Sc3InO (Pm-3m)

Sc3InO was built from Sc3GaO (Pm-3m; itself a constructed crystal) by replacing Ga by In.

Structure relaxed by r2SCAN in our DFT code. Relaxed separately: PBEsol (our DFT code).

Computing times, on virtual CPUs of a shared AMD EPYC server
Method | k-points | One run
r2SCAN (our DFT code) | 9×9×9 | 18 s on 1 CPU
PBEsol (our DFT code) | 9×9×9 | 9 s on 1 CPU
r2SCAN-L (VASP) | 9×9×9 | not given
r2SCAN+rVV10 (our DFT code) | 9×9×9 | 11 s on 1 CPU
HSE06 (our DFT code) | 7×7×7 | 41 s on 2 CPUs
HISS+SOC (our DFT code) | 7×7×7 | 1.7 min on 8 CPUs
One run is the wall time to compute the 5-atom cell from scratch, at fixed geometry with those k-points, plus any analysis of its bands, orbitals and charges, which differs between methods.

The plasma energy is the unscreened one, from the bands' slopes on the Fermi surface, which was sampled on a fine grid of its own, and not on the k-mesh. It is not the plasmon's energy, which is shifted by transitions between bands. Among metals that have been measured, Drude fits to optical data mostly come within 10% of such values for simple and noble metals. They are up to about 40% lower for transition metals and their compounds, and lower still for strongly correlated ones. The resistivity is only the part that phonons cause in a perfect, ordered crystal, by the Boltzmann equation with harmonic phonons and no thermal expansion. ABINIT's is scaled to our DFT code's PBEsol plasma energy. In tests, half of 74 compounds measured 1.1 to 2 times r2SCAN's value, or 1.2 to 2.1 times PBEsol's, in part from their defects. A quarter measured more, carbides often several times as much, and a few about a third less than was computed. Oxides are less sure: in IrO₂, both functionals give only about a quarter of a clean crystal's value.

data_Sc3InO
_symmetry_space_group_name_H-M 'Pm-3m'
_symmetry_Int_Tables_number 221
_cell_length_a 4.434
_cell_length_b 4.434
_cell_length_c 4.434
_cell_angle_alpha 90
_cell_angle_beta 90
_cell_angle_gamma 90
loop_
_atom_site_label
_atom_site_fract_x
_atom_site_fract_y
_atom_site_fract_z
O1 0.5 0.5 0.5
Sc1 0 0.5 0.5
In1 0 0 0

At 0 K, r2SCAN finds no imaginary vibration in a supercell of 135 atoms.

Method | Formation energy (eV/atom) | Volume per atom (Å³) | Resistivity from phonons at 300 K (mean over directions), in μΩ cm | Drude plasma energy (mean over directions), in eV
r2SCAN | −1.635 | 17.43 | 33.0 | 3.44
PBEsol | −1.586 | 16.95 | 26.0 | 3.50

It has no band gap in r2SCAN, and the states at the Fermi level are mainly Sc d. It has none in HSE06 or HISS+SOC either.